Relaxed point defects in Be2CuInHgTe5 (P1)

Each is one defect in a periodic cell, named by the atoms that it adds and removes. Nearby atoms may have rearranged, and its site needn't be the most stable one. Unless it was free, the lattice is the bulk crystal's, which may come from another functional.

One interstitial H atom (Be10Cu5HHg5In5Te25, charge -3), loosely relaxed in r2SCAN:
51
Lattice="-8.6744 -2.7786 -6.6986 -2.4819 11.084 0.0206 8.7208 2.7643 -6.752" pbc="T T T"
In -1.28 3.874 -12.19
Te 1.468 4.38 -11.564
Te -3.521 9.832 -11.421
Be 2.524 2.279 -10.763
Be -2.505 7.725 -10.659
Te -2.674 2.798 -9.977
Te -0.255 8.282 -9.876
Hg -6.042 6.074 -9.344
Hg -0.992 0.699 -9.247
Hg 1.428 6.042 -9.15
Te 1.673 1.204 -8.716
Te -6.055 1.283 -8.744
Te 4.054 6.888 -8.718
Te -3.471 6.822 -8.59
Cu -5.151 -1.017 -8.117
Cu -2.58 4.475 -8.001
Cu 4.959 4.573 -8.019
Cu -0.071 9.927 -7.909
Te -2.687 -0.805 -7.469
Te -7.521 4.613 -7.45
Te -0.069 4.439 -7.432
Te 2.442 10.143 -7.317
Be -6.121 2.718 -6.755
Be 1.361 2.664 -6.767
Be 3.981 8.273 -6.668
Be -3.829 8.373 -6.68
Be -10.524 7.447 -6.404
In 0.286 7.155 -6.154
Te 3.616 3.49 -6.059
Te 6.192 9.122 -6.086
Te -6.311 -1.927 -6.007
Te -3.896 3.494 -6.019
H -9.758 6.335 -6.047
Te -1.759 9.362 -6.005
In -2.491 1.109 -5.42
In -7.826 6.566 -5.444
In 2.441 12.174 -5.39
Te -4.975 7.083 -4.876
Te 0.196 1.716 -4.773
Te 2.993 7.063 -4.797
Be -3.729 5.083 -4.064
Be 3.786 4.932 -4.019
Be -1.409 10.639 -4.013
Te -1.474 5.852 -3.681
Te 0.935 11.085 -3.282
Te -3.949 0.109 -3.238
Hg -0.189 3.695 -2.616
Hg -4.932 8.837 -2.612
Te -2.294 9.573 -2.005
Cu -1.337 7.197 -1.525
Te -1.28 1.966 -0.684

One interstitial H atom (Be10Cu5HHg5In5Te25, charge -2, atomic moments summing to 0.6 μB), loosely relaxed in r2SCAN:
51
Lattice="-8.6744 -2.7786 -6.6986 -2.4819 11.084 0.0206 8.7208 2.7643 -6.752" pbc="T T T"
In -1.283 3.857 -12.192
Te 1.475 4.311 -11.613
Te -3.512 9.895 -11.572
Be 2.438 2.178 -10.794
Be -2.492 7.783 -10.781
Te -2.745 2.852 -10.007
Te -0.228 8.382 -10.038
Hg 1.359 6.128 -9.373
Hg -1.172 0.606 -9.274
Hg -6.035 6.081 -9.313
Te -5.903 1.27 -8.674
Te 1.493 1.251 -8.728
Te -3.438 6.884 -8.699
Te 3.972 6.727 -8.638
Cu -2.573 4.542 -8.072
Cu -5.048 -1.065 -8.01
Cu 4.84 4.405 -7.975
Cu -0.079 10.019 -8.029
Te 2.433 10.194 -7.453
Te -0.071 4.638 -7.427
Te -7.575 4.666 -7.398
Te -2.595 -0.787 -7.31
Be 1.334 2.716 -6.764
Be -6.158 2.757 -6.749
Be 3.822 8.286 -6.747
Be -3.717 8.372 -6.72
Te -3.954 3.564 -6.132
Te 6.043 9.069 -6.061
Te -6.405 -2.046 -6.046
Te 3.57 3.446 -5.997
Te -1.432 9.085 -6.045
In -7.441 6.689 -5.426
In -0.069 6.658 -5.438
In 2.434 12.113 -5.416
In -2.57 1.288 -5.215
Te 0.263 1.555 -4.871
Te -4.736 7.059 -4.921
Te 2.72 7.071 -4.871
Be 3.711 4.97 -4.037
Be -1.265 10.528 -4.035
Be -3.214 3.918 -3.798
H -2.512 2.725 -3.655
Te -1.556 5.634 -3.273
Te -4.09 0.001 -3.219
Te 0.989 11.097 -3.24
Hg -4.876 8.871 -2.799
Hg 0.153 3.469 -2.669
Te -2.279 9.607 -1.985
Cu -1.401 7.292 -1.303
Te -1.347 1.906 -0.753
Be -2.463 11.085 -0.036
